Relaxed structures from a DFT study of an N vacancy near the interface of Si3N4 on the polar faces of Al0.25Ga0.75N

They can include metastable forms and reference structures, such as a clean host or a free molecule. Learned potentials proposed many of the starting structures, and made any amorphous part.

A periodic cell (Al20Ga55H21N145Si50, charge +2, net moment 1 μB), relaxed in r2SCAN:
291
Lattice="11.4786 0 0 -0.4415 11.4701 0 -0.3003 -0.2072 23.7841" pbc="T T T"
N 10.243 1.234 0.482
N 0.1 6.652 0.531
N 9.213 4.437 0.697
N 6.102 5.014 0.749
N 7.047 1.989 0.757
N 3.877 2.717 0.83
N 10.619 9.704 0.82
N 0.794 3.547 0.864
N 3.14 5.825 0.921
N 8.341 7.39 0.889
N 2.19 8.943 0.854
N 7.518 10.435 0.901
N 1.69 0.45 0.968
N 5.28 8.051 0.966
N 4.371 11.204 0.988
Ga 8.784 2.535 1.272
Ga 10.186 7.88 1.326
Al 9.296 10.979 1.308
Al 0.447 1.703 1.387
Ga 5.734 3.183 1.42
Ga 10.996 4.904 1.42
Ga 7.853 5.593 1.445
Ga 1.846 7.081 1.384
Al 0.889 10.218 1.433
Ga 6.661 0.309 1.503
Ga 2.624 4.13 1.471
Al 4.793 6.284 1.462
Ga 7.025 8.663 1.528
Ga 3.366 0.963 1.567
Ga 3.955 9.349 1.551
N 9.252 10.959 3.22
N 0.385 1.776 3.289
N 8.816 2.541 3.26
N 10.994 4.871 3.321
N 10.131 7.863 3.279
N 0.891 10.104 3.338
N 6.587 0.229 3.413
N 5.694 3.332 3.362
N 2.608 4.082 3.41
N 7.844 5.57 3.359
N 4.848 6.343 3.38
N 1.768 7.139 3.371
N 6.985 8.643 3.436
N 3.509 0.993 3.468
N 3.926 9.351 3.461
Al 3.067 5.855 3.947
Ga 10.575 9.669 3.933
Ga 1.696 0.465 3.973
Ga 10.121 1.262 3.954
Ga 7.033 2.042 3.975
Ga 3.932 2.795 4.033
Ga 0.833 3.542 3.982
Ga 9.228 4.316 3.96
Al 6.111 5.076 3.984
Ga -0.004 6.637 3.998
Ga 8.359 7.366 3.975
Al 5.251 8.098 4.02
Al 2.162 8.882 4.018
Ga 7.501 10.444 4.001
Ga 4.382 11.17 4.065
N 1.704 0.482 5.926
N 10.111 1.249 5.901
N 7.005 1.983 5.926
N 0.79 3.567 5.931
N 9.266 4.322 5.904
N 6.123 5.062 5.864
N 3.011 5.869 5.862
N -0.017 6.584 5.943
N 8.352 7.381 5.907
N 5.213 8.151 5.897
N 2.177 8.876 5.913
N 10.551 9.674 5.882
N 7.444 10.474 5.939
N 3.913 2.782 5.96
N 4.39 11.155 6.006
Ga 8.78 2.523 6.529
Ga 2.58 4.079 6.541
Al 10.995 4.828 6.527
Ga 7.888 5.582 6.502
Ga 4.79 6.344 6.524
Al 1.731 7.12 6.503
Ga 10.125 7.897 6.537
Ga 6.995 8.66 6.516
Al 3.91 9.386 6.531
Al 6.567 0.234 6.55
Ga 3.469 0.988 6.581
Ga 0.394 1.763 6.577
Ga 5.688 3.286 6.557
Ga 0.842 10.164 6.57
Ga 9.231 10.937 6.557
N 6.543 0.235 8.449
N 10.991 4.815 8.421
N 7.83 5.579 8.434
N 1.722 7.12 8.388
N 3.925 9.353 8.42
N 3.427 1.024 8.543
N 0.419 1.722 8.545
N 8.761 2.523 8.467
N 5.637 3.306 8.508
N 2.611 4.029 8.496
N 4.83 6.34 8.48
N 10.105 7.935 8.477
N 6.95 8.646 8.454
N 0.848 10.215 8.541
N 9.219 10.936 8.505
Ga 9.197 4.336 9.03
Al 6.11 5.059 9.05
Ga -0.044 6.627 9.03
Ga 8.317 7.383 9.024
Al 5.225 8.116 9.03
Ga 10.088 1.255 9.12
Ga 6.983 2.015 9.104
Al 3.901 2.783 9.103
Ga 0.836 3.542 9.134
Ga 3.02 5.841 9.084
Ga 2.156 8.879 9.116
Ga 7.434 10.426 9.087
Ga 4.315 11.154 9.065
Al 1.72 0.478 9.179
Ga 10.56 9.711 9.2
N 6.117 5.031 10.939
N 8.329 7.407 10.935
N 5.203 8.121 10.917
N 3.895 2.79 11.01
N 9.173 4.334 10.953
N 2.951 5.866 11.027
N -0.041 6.666 10.953
N 7.427 10.427 11.046
N 4.256 11.072 11.015
N 1.694 0.483 11.126
N 10.059 1.313 11.065
N 7.024 1.99 11.079
N 0.797 3.516 11.13
N 2.169 8.826 11.084
N 10.55 9.776 11.223
Ga 10.944 4.888 11.515
Ga 4.77 6.308 11.528
Ga 6.467 0.17 11.6
Al 8.771 2.598 11.572
Ga 5.67 3.265 11.626
Ga 7.844 5.646 11.579
Ga 10.078 7.926 11.617
Ga 6.971 8.622 11.57
Al 3.914 9.288 11.608
Ga 3.493 0.999 11.661
Al 0.337 1.732 11.659
Al 1.65 7.088 11.662
Ga 2.576 4.085 11.752
Ga 9.117 11.042 11.755
Ga 0.932 10.132 11.864
H 0.2 1.526 13.235
H 3.94 1.218 13.326
N 6.049 -0.068 13.426
N 8.901 2.966 13.379
N 10.746 5.214 13.441
N 4.971 6.162 13.425
N 8.026 5.798 13.504
N 1.353 7.156 13.533
N 9.948 7.839 13.521
N 6.947 8.336 13.472
N 2.904 4.297 13.626
N 4.019 8.714 13.562
N 5.536 3.193 13.698
N 8.948 0.012 13.818
N 1.548 9.841 13.814
H -0.064 4.545 13.851
Si 9.099 4.588 13.924
H 4.21 9.657 13.941
H 6.502 3.427 13.952
Si 8.344 7.438 14.018
Si 5.455 7.657 14.038
Si 4.505 4.706 14.142
Si -0.253 6.843 14.095
H 0.385 2.652 14.242
Si 5.452 1.318 14.33
Si 2.347 8.337 14.295
H 9.258 10.991 14.355
Si 8.753 1.735 14.535
Si 6.89 11.196 14.522
N 0.504 3.375 14.971
N 7.159 1.409 15.104
Si 2.129 3.888 15.076
Si 0.819 10.591 15.088
N 1.433 0.796 15.378
N 10.588 10.635 15.498
N 9.158 4.327 15.592
N 3.334 2.725 15.66
N 8.389 7.864 15.75
N 4.57 0.469 15.758
N 10.001 1.834 15.768
N -0.418 6.759 15.85
N 5.652 7.691 15.761
N 4.636 4.893 15.865
N 6.546 10.254 15.913
Si 10.565 3.444 15.986
N 2.747 7.973 15.986
Si -0.207 0.787 16.111
Si 2.947 1.171 16.096
H 9.01 5.111 16.212
N 1.921 5.183 16.259
Si 6.974 8.627 16.343
H 6.569 2.197 16.605
Si 4.57 3.386 16.672
Si 9.762 7.54 16.712
Si 4.314 7.896 16.737
N 1.184 9.974 16.72
Si 5.09 10.858 16.77
Si 3.415 5.36 17.042
Si 0.467 5.693 16.965
Si -0.461 10.164 17.11
N 5.92 2.608 17.313
N 4.133 9.545 17.34
N 11.038 4.144 17.449
Si 2.41 9.087 17.383
N 2.537 1.287 17.75
N 10.157 8.907 17.735
N 11.173 0.247 17.847
H 6.794 6.08 17.766
N 9.405 6.384 17.911
N 4.054 6.649 17.949
N 3.598 3.925 18.023
H 1.895 0.602 18.12
H 9.055 2.047 18.135
N 6.935 8.821 18.105
N 6.447 0.146 18.241
N 0.612 6.65 18.395
Si 2.814 2.62 18.744
Si 7.961 5.988 18.661
Si 5.972 1.733 18.772
Si 7.053 10.393 18.847
Si 10.078 3.824 18.911
N 9.631 2.145 18.976
N 2.027 8.719 19.069
N 8.416 4.453 19.237
Si 10.613 6.378 19.173
Si 10.361 0.647 19.34
Si 10.098 9.188 19.418
Si 4.272 6.163 19.647
N 8.786 10.604 19.593
N 4.257 1.948 19.658
Si 1.595 7.207 19.747
Si 6.505 8.07 19.657
N 1.61 2.999 19.918
N 11.016 4.858 19.925
N 5.45 4.826 20.014
N 2.58 5.804 20.096
N 7.572 6.867 20.146
N 10.021 7.662 20.103
N -0.069 9.97 20.142
N 3.719 10.446 20.108
N 6.572 2.514 20.18
N 4.916 7.738 20.198
Si 1.754 10.03 20.249
Si 7.183 4.11 20.339
N 2.123 0.346 20.356
N 6.519 9.746 20.409
Si 1.24 4.618 20.476
Si 3.788 0.51 20.593
Si 5.004 3.25 20.581
H -0.381 10.639 20.843
Si 1.164 1.588 20.942
Si 4.752 9.359 20.863
N 11.001 0.983 21.009
Si 8.867 7.331 21.294
Si 8.036 10.209 21.29
N 0.771 7.346 21.398
H 0.277 8.236 21.373
N 8.505 0.326 21.994
N 8.588 8.836 22.029
N 7.376 4.346 22.064
N 4.528 3.501 22.199
N 0.863 4.818 22.183
N 9.624 6.01 22.212
N 4.077 0.835 22.277
Si 9.887 1.332 22.428
N 1.682 2.251 22.449
N 10.167 3.081 22.406
H 5.364 6.055 22.35
Si -0.072 6.236 22.51
N 4.735 9.548 22.515
H 7.698 0.593 22.564
Si 9.001 4.42 22.722
Si 5.754 4.707 22.791
Si 3.414 2.346 22.917
Si 0.427 3.371 22.934
Si 4.109 10.918 23.1
H 1.962 8.716 23.615
H 10.282 9.468 23.578
H 7.984 7.274 23.661
H 4.948 8.006 23.736
H 7.098 10.117 23.68

A periodic cell (Al20Ga55H21N145Si50, net moment 1 μB), relaxed in r2SCAN:
291
Lattice="11.4786 0 0 -0.4415 11.4701 0 -0.3003 -0.2072 23.7841" pbc="T T T"
H 7.268 10.382 0.041
N 10.235 1.222 0.484
N 0.061 6.653 0.531
N 9.196 4.426 0.68
N 7.026 1.994 0.793
N 0.773 3.548 0.85
N 6.1 5.029 0.761
N 2.16 8.92 0.847
N 10.597 9.699 0.825
N 4.387 11.106 0.849
N 3.857 2.724 0.864
N 3.122 5.82 0.939
N 8.326 7.384 0.911
N 5.272 8.052 0.914
N 1.675 0.435 0.968
N 7.518 10.442 1.023
Ga 8.775 2.514 1.25
Ga 10.161 7.878 1.329
Al 9.289 10.988 1.324
Al 0.44 1.697 1.363
Ga 5.718 3.194 1.411
Ga 10.97 4.896 1.401
Ga 7.849 5.585 1.437
Al 4.783 6.281 1.449
Ga 1.814 7.068 1.368
Al 0.871 10.205 1.418
Ga 6.595 0.299 1.471
Ga 3.404 0.893 1.46
Ga 2.603 4.115 1.466
Ga 7.016 8.655 1.538
Ga 3.937 9.348 1.507
N 9.257 10.952 3.241
N 0.38 1.77 3.277
N 8.814 2.529 3.258
N 10.982 4.861 3.312
N 10.121 7.855 3.288
N 0.883 10.087 3.328
N 6.561 0.223 3.407
N 3.515 0.964 3.403
N 5.684 3.33 3.365
N 2.596 4.07 3.41
N 7.84 5.559 3.361
N 4.842 6.339 3.37
N 1.754 7.124 3.366
N 6.969 8.625 3.448
N 3.919 9.329 3.432
Ga 1.705 0.457 3.922
Ga 10.121 1.256 3.947
Ga 7.023 2.03 3.949
Al 3.059 5.842 3.926
Ga 10.57 9.66 3.932
Ga 3.922 2.765 3.994
Ga 0.823 3.533 3.967
Ga 9.219 4.301 3.951
Al 6.104 5.068 3.974
Ga -0.015 6.623 3.989
Ga 8.35 7.353 3.972
Al 5.238 8.087 4.014
Al 2.157 8.866 3.998
Ga 7.486 10.442 3.978
Ga 4.37 11.153 4.043
N 3.01 5.853 5.849
N 1.705 0.468 5.895
N 10.11 1.236 5.898
N 7.001 1.969 5.913
N 3.907 2.76 5.934
N 0.786 3.553 5.92
N 9.264 4.309 5.9
N 6.118 5.051 5.858
N -0.019 6.566 5.939
N 8.348 7.366 5.909
N 5.206 8.136 5.892
N 2.176 8.858 5.898
N 10.549 9.658 5.882
N 7.439 10.461 5.928
N 4.383 11.136 5.992
Al 6.561 0.219 6.533
Ga 8.775 2.508 6.516
Ga 5.68 3.268 6.537
Ga 2.58 4.06 6.523
Al 10.993 4.81 6.52
Ga 7.884 5.565 6.496
Ga 4.785 6.327 6.516
Al 1.731 7.102 6.49
Ga 10.124 7.88 6.529
Ga 6.99 8.649 6.505
Al 3.906 9.371 6.521
Ga 0.844 10.152 6.549
Ga 9.226 10.923 6.545
Ga 3.465 0.971 6.563
Ga 0.397 1.746 6.559
N 6.542 0.219 8.435
N 10.995 4.794 8.415
N 7.829 5.557 8.43
N 1.728 7.097 8.377
N 6.949 8.628 8.447
N 3.927 9.332 8.409
N 3.427 1.006 8.524
N 0.422 1.705 8.528
N 8.762 2.505 8.456
N 5.634 3.288 8.493
N 2.615 4.01 8.482
N 4.83 6.318 8.473
N 10.109 7.914 8.47
N 0.851 10.195 8.52
N 9.218 10.918 8.494
Ga 9.202 4.315 9.023
Al 6.109 5.035 9.047
Ga -0.038 6.606 9.022
Ga 8.318 7.363 9.012
Al 5.225 8.092 9.024
Ga 10.092 1.238 9.109
Ga 6.983 2 9.091
Al 3.901 2.76 9.102
Ga 0.845 3.521 9.13
Ga 3.023 5.817 9.087
Ga 2.158 8.858 9.102
Ga 7.432 10.411 9.081
Ga 4.313 11.137 9.061
Al 1.722 0.458 9.164
Ga 10.562 9.695 9.187
N 9.188 4.311 10.944
N 6.122 5.002 10.939
N -0.028 6.641 10.944
N 8.337 7.382 10.92
N 5.205 8.085 10.909
N 3.898 2.767 11.002
N 2.959 5.84 11.033
N 7.426 10.41 11.04
N 4.257 11.048 11
N 1.685 0.457 11.087
N 10.066 1.295 11.052
N 7.032 1.979 11.061
N 0.814 3.496 11.128
N 2.176 8.799 11.063
N 10.553 9.754 11.204
Ga 10.958 4.864 11.517
Ga 6.46 0.164 11.586
Al 0.349 1.707 11.648
Al 8.779 2.577 11.569
Ga 5.665 3.231 11.629
Ga 7.854 5.618 11.57
Ga 4.777 6.272 11.551
Ga 10.09 7.902 11.601
Ga 6.974 8.596 11.555
Al 3.92 9.266 11.595
Ga 3.473 0.969 11.705
Al 1.659 7.068 11.663
Ga 2.597 4.059 11.781
Ga 0.942 10.114 11.843
Ga 9.123 11.025 11.755
H 0.227 1.515 13.227
H 3.723 1.132 13.283
N 6.079 0.001 13.416
N 8.918 2.944 13.373
N 10.771 5.191 13.44
N 4.991 6.108 13.45
N 6.956 8.282 13.44
N 8.05 5.761 13.485
N 1.37 7.141 13.534
N 9.966 7.809 13.496
N 4.04 8.69 13.541
N 5.558 3.146 13.727
N 2.933 4.283 13.657
N 8.996 -0.002 13.788
N 1.567 9.825 13.762
H 6.53 3.399 13.947
H -0.039 4.528 13.861
Si 9.124 4.56 13.924
H 4.237 9.625 13.936
Si 8.362 7.404 13.993
Si 5.467 7.619 14.035
Si -0.236 6.827 14.102
Si 4.535 4.661 14.212
H 0.429 2.662 14.28
Si 2.365 8.33 14.292
H 9.306 10.982 14.344
Si 5.59 1.343 14.433
Si 6.94 11.179 14.484
Si 8.814 1.72 14.55
N 0.534 3.39 15
Si 0.85 10.584 15.041
N 7.24 1.383 15.141
Si 2.153 3.906 15.119
N 1.514 0.777 15.358
N 10.62 10.668 15.45
N 9.179 4.315 15.593
N 4.632 0.471 15.742
N 10.076 1.839 15.742
N 3.338 2.742 15.705
N 5.661 7.651 15.746
N 8.409 7.819 15.703
N 6.572 10.181 15.8
N 4.683 4.839 15.949
N -0.412 6.757 15.852
Si 10.593 3.454 16.017
N 2.794 7.998 15.975
Si -0.12 0.807 16.094
Si 3.006 1.173 16.112
H 9.003 5.098 16.207
N 1.939 5.244 16.263
Si 6.999 8.581 16.299
N 1.183 9.894 16.629
Si 9.756 7.528 16.708
Si 4.347 7.915 16.743
Si 4.518 3.342 16.826
Si 5.215 10.866 16.758
H 6.417 2.071 16.958
Si 0.484 5.742 17
Si 3.429 5.385 17.08
Si -0.446 10.17 17.062
N 4.183 9.578 17.33
Si 2.463 9.142 17.372
N 11.059 4.192 17.464
N 5.672 2.385 17.584
H 6.782 6.019 17.712
N 10.18 8.904 17.693
N -0.189 0.287 17.804
N 2.587 1.317 17.769
N 9.37 6.396 17.926
N 4.053 6.697 17.974
N 7.001 8.763 18.022
N 6.702 0.119 18.052
N 3.481 3.978 18.07
H 2.098 0.509 18.155
N 0.584 6.751 18.428
H 8.691 2.135 18.602
Si 7.905 5.973 18.662
Si 7.249 10.377 18.728
Si 2.696 2.674 18.795
Si 10.052 3.87 18.901
Si 5.771 1.304 19.04
N 9.638 2.192 18.969
N 2.108 8.809 19.14
Si 10.333 0.655 19.244
N 8.35 4.416 19.22
Si 10.556 6.484 19.201
N 8.864 10.692 19.276
Si 9.919 9.266 19.36
Si 6.465 8.114 19.603
Si 1.333 10.304 19.584
Si 4.254 6.277 19.707
Si 1.578 7.273 19.804
N 3.927 2.158 19.898
N 1.377 2.989 19.877
N 10.947 4.952 19.919
N 4.501 11.287 19.912
N 5.404 4.878 20.035
N 2.538 5.855 20.128
N 7.48 6.856 20.114
N 9.877 7.753 20.116
N 4.869 7.919 20.214
N 6.65 9.737 20.222
N -0.209 9.937 20.165
N 6.407 2.456 20.252
Si 7.108 4.022 20.314
N 2.132 0.229 20.538
Si 1.144 4.638 20.468
Si 4.894 3.332 20.617
Si 3.765 0.644 20.74
Si 4.882 9.765 20.817
H -0.485 10.619 20.877
N 10.982 0.932 20.992
Si 1.125 1.564 20.971
Si 8.72 7.359 21.308
N 0.693 7.416 21.408
H 0.174 8.292 21.35
Si 7.392 10.104 21.788
N 8.437 0.304 22.008
N 7.352 4.315 22.046
N 0.792 4.849 22.179
N 9.563 6.026 22.202
N 8.332 8.758 22.163
N 4.486 3.62 22.263
H 7.62 0.803 22.377
N 4.093 0.909 22.39
Si 9.847 1.278 22.379
N 1.675 2.291 22.436
N 10.136 3.054 22.386
H 5.449 6.122 22.387
N 5.725 10.168 22.387
Si -0.15 6.264 22.496
Si 8.971 4.409 22.69
Si 5.757 4.738 22.793
Si 3.43 2.388 22.939
Si 0.39 3.377 22.913
Si 4.183 10.788 22.876
H 1.935 8.712 23.61
H 10.234 9.466 23.585
H 7.977 7.331 23.684
H 4.993 7.906 23.678

A periodic cell (Al20Ga55H21N145Si50, charge -1), relaxed in r2SCAN:
291
Lattice="11.4786 0 0 -0.4415 11.4701 0 -0.3003 -0.2072 23.7841" pbc="T T T"
H 7.228 10.417 0.181
N 10.277 1.193 0.509
N 0.083 6.603 0.503
N 9.219 4.385 0.683
N 7.072 1.963 0.825
N 3.9 2.632 0.811
N 0.815 3.506 0.84
N 6.102 4.967 0.761
N 2.194 8.871 0.841
N 10.639 9.655 0.84
N 4.405 11.068 0.847
N 3.155 5.769 0.929
N 8.349 7.33 0.919
N 5.318 8.012 0.928
N 1.702 0.39 0.987
N 7.621 10.386 1.188
Ga 8.823 2.466 1.252
Ga 1.838 7.018 1.337
Ga 10.183 7.836 1.315
Ga 6.646 0.237 1.437
Al 0.472 1.66 1.366
Ga 5.742 3.129 1.413
Ga 2.651 4.049 1.426
Ga 11.003 4.855 1.384
Ga 7.864 5.537 1.427
Al 4.811 6.245 1.445
Al 0.905 10.156 1.417
Al 9.35 10.953 1.369
Ga 3.442 0.821 1.458
Ga 3.974 9.316 1.494
Ga 7.067 8.621 1.561
N 0.414 1.744 3.284
N 8.846 2.495 3.272
N 11.008 4.828 3.302
N 10.146 7.821 3.288
N 0.916 10.048 3.333
N 9.325 10.932 3.297
N 6.581 0.197 3.413
N 3.539 0.929 3.407
N 5.7 3.296 3.367
N 2.629 4.031 3.385
N 7.859 5.52 3.358
N 4.864 6.305 3.368
N 1.779 7.087 3.351
N 3.946 9.294 3.429
N 6.993 8.579 3.481
Ga 1.73 0.422 3.913
Ga 7.048 1.995 3.935
Ga 9.243 4.269 3.942
Al 3.081 5.805 3.904
Ga 10.607 9.622 3.942
Ga 7.519 10.417 3.946
Ga 10.158 1.235 3.965
Ga 3.943 2.728 3.988
Ga 0.854 3.506 3.953
Al 6.124 5.034 3.968
Ga 0.009 6.591 3.974
Ga 8.375 7.316 3.97
Al 5.261 8.055 4.013
Al 2.188 8.829 3.987
Ga 4.4 11.12 4.034
N 3.023 5.827 5.838
N 1.72 0.444 5.895
N 10.129 1.221 5.917
N 7.017 1.95 5.913
N 3.921 2.736 5.933
N 0.803 3.533 5.914
N 9.279 4.289 5.899
N 6.132 5.028 5.856
N -0.003 6.542 5.932
N 8.368 7.34 5.911
N 5.218 8.111 5.896
N 2.192 8.832 5.894
N 10.571 9.63 5.895
N 7.457 10.44 5.921
N 4.397 11.112 5.993
Al 6.578 0.197 6.518
Ga 8.787 2.49 6.513
Ga 5.695 3.244 6.529
Ga 2.594 4.038 6.512
Al 11.007 4.79 6.51
Ga 7.898 5.544 6.488
Ga 4.797 6.305 6.505
Al 1.744 7.079 6.479
Ga 10.14 7.855 6.526
Ga 7.007 8.631 6.486
Al 3.919 9.35 6.514
Ga 0.861 10.129 6.546
Ga 9.24 10.9 6.535
Ga 3.48 0.946 6.555
Ga 0.416 1.726 6.556
N 6.547 0.206 8.428
N 10.998 4.783 8.408
N 7.832 5.547 8.425
N 1.729 7.085 8.37
N 6.955 8.617 8.436
N 3.929 9.322 8.405
N 3.432 0.993 8.523
N 0.429 1.692 8.531
N 8.764 2.495 8.459
N 5.638 3.276 8.49
N 2.618 3.998 8.476
N 4.833 6.307 8.467
N 10.113 7.901 8.469
N 0.857 10.184 8.524
N 9.224 10.904 8.492
Ga 9.203 4.308 9.016
Al 6.112 5.025 9.038
Ga -0.037 6.595 9.017
Ga 8.319 7.354 9.005
Al 5.231 8.085 9.01
Ga 10.094 1.225 9.101
Ga 6.983 1.986 9.085
Al 3.903 2.75 9.092
Ga 0.845 3.512 9.119
Ga 3.025 5.807 9.072
Ga 2.162 8.846 9.097
Ga 7.436 10.399 9.071
Ga 4.32 11.126 9.052
Al 1.728 0.447 9.164
Ga 10.566 9.682 9.184
N 9.174 4.318 10.936
N 6.116 5.004 10.93
N -0.041 6.641 10.94
N 8.329 7.385 10.915
N 5.202 8.094 10.894
N 10.056 1.292 11.047
N 3.889 2.767 10.995
N 2.95 5.841 11.016
N 7.421 10.409 11.033
N 4.255 11.047 10.997
N 1.684 0.455 11.095
N 7.021 1.972 11.059
N 0.799 3.495 11.116
N 2.17 8.796 11.06
N 10.548 9.751 11.205
Ga 10.944 4.864 11.512
Ga 4.771 6.285 11.522
Ga 6.458 0.155 11.594
Al 0.338 1.707 11.639
Al 8.768 2.581 11.553
Ga 5.659 3.235 11.62
Ga 7.843 5.63 11.573
Ga 10.075 7.902 11.609
Ga 6.969 8.599 11.554
Al 3.914 9.265 11.589
Ga 3.476 0.969 11.691
Al 1.647 7.064 11.654
Ga 2.578 4.061 11.758
Ga 0.934 10.108 11.847
Ga 9.113 11.022 11.753
H 0.198 1.531 13.214
H 3.787 1.15 13.282
N 6.058 -0.031 13.424
N 8.889 2.961 13.352
N 10.738 5.201 13.429
N 4.974 6.149 13.414
N 6.942 8.323 13.446
N 8.022 5.795 13.492
N 1.34 7.144 13.517
N 9.941 7.827 13.508
N 4.021 8.704 13.531
N 2.887 4.311 13.631
N 5.529 3.172 13.705
N 8.966 -0.006 13.789
N 1.549 9.826 13.768
H 6.497 3.426 13.935
H -0.074 4.538 13.859
Si 9.089 4.579 13.915
H 4.204 9.642 13.926
Si 8.335 7.442 14.03
Si 5.455 7.65 14.037
Si -0.265 6.832 14.101
Si 4.489 4.709 14.155
H 0.394 2.681 14.256
Si 2.347 8.322 14.276
H 9.285 10.993 14.347
Si 5.544 1.334 14.402
Si 8.784 1.723 14.512
Si 6.911 11.175 14.514
N 0.501 3.401 14.985
Si 0.835 10.615 15.034
N 7.209 1.401 15.105
Si 2.127 3.91 15.105
N 1.487 0.819 15.303
N 10.609 10.681 15.45
N 9.132 4.319 15.579
N 10.039 1.838 15.699
N 3.345 2.748 15.652
N 5.651 7.684 15.744
N 8.379 7.88 15.744
N 4.621 0.506 15.762
N -0.447 6.742 15.841
N 4.618 4.914 15.869
N 2.757 7.95 15.946
N 6.557 10.242 15.887
Si 10.54 3.447 15.992
Si -0.147 0.828 16.063
Si 2.982 1.183 16.074
H 8.96 5.097 16.204
N 1.902 5.194 16.299
Si 6.956 8.624 16.392
H 6.614 2.269 16.639
N 1.199 10 16.634
Si 4.57 3.406 16.684
Si 9.754 7.567 16.724
Si 4.326 7.898 16.742
Si 5.146 10.872 16.813
Si 0.424 5.698 16.993
Si 3.406 5.375 17.077
Si -0.438 10.213 17.08
N 5.926 2.641 17.315
Si 2.407 9.097 17.294
N 4.116 9.565 17.259
N 10.998 4.153 17.447
N 2.56 1.29 17.722
H 6.756 6.071 17.721
N 10.215 8.926 17.698
N -0.184 0.355 17.781
N 9.345 6.436 17.928
N 3.594 3.926 18.023
N 4.067 6.661 17.969
H 1.875 0.632 18.068
N 6.835 8.82 18.114
N 6.495 0.154 18.226
N 0.521 6.665 18.401
Si 2.826 2.607 18.748
Si 7.868 6.096 18.681
Si 5.991 1.717 18.76
Si 10 3.874 18.885
N 1.988 8.689 18.915
Si 7.177 10.398 18.902
N 9.573 2.205 18.992
Si 10.335 0.673 19.232
Si 10.524 6.453 19.23
N 8.366 4.546 19.259
N 8.889 10.704 19.267
Si 10.018 9.29 19.389
H 8.7 2.186 19.521
N 4.265 1.93 19.645
Si 4.214 6.177 19.706
Si 1.548 7.225 19.706
Si 6.284 8.221 19.795
N 1.59 2.986 19.89
N 10.957 4.891 19.91
N 5.387 4.815 20.041
N 3.725 10.424 20.008
N 6.595 2.548 20.145
N 2.507 5.796 20.052
N 9.844 7.76 20.113
N -0.03 9.921 20.11
Si 1.786 9.993 20.117
N 7.383 6.918 20.156
Si 7.116 4.196 20.333
N 2.136 0.308 20.356
Si 1.177 4.608 20.436
N 4.699 7.737 20.38
N 6.649 9.77 20.364
Si 3.813 0.458 20.589
Si 5.005 3.209 20.588
H -0.326 10.645 20.768
Si 1.169 1.55 20.918
N 11.024 0.949 20.954
Si 3.698 9.118 21.159
N 0.64 7.301 21.317
Si 8.691 7.394 21.327
H 0.166 8.203 21.306
Si 7.376 10.115 21.872
N 8.526 0.337 21.955
N 7.346 4.333 22.07
N 4.148 0.743 22.247
N 4.538 3.442 22.209
N 0.824 4.793 22.154
N 9.558 5.994 22.185
N 8.34 8.744 22.247
H 7.736 0.768 22.448
Si 9.905 1.262 22.358
N 1.703 2.21 22.428
N 10.167 3.033 22.398
H 5.315 6.003 22.384
Si -0.154 6.197 22.45
Si 8.988 4.388 22.697
Si 5.735 4.657 22.799
N 6.049 10.441 22.835
Si 3.466 2.212 22.886
Si 0.435 3.326 22.901
Si 4.439 10.699 22.878
H 1.969 8.685 23.603
H 10.239 9.437 23.602
H 7.994 7.325 23.696
H 5.057 7.881 23.693
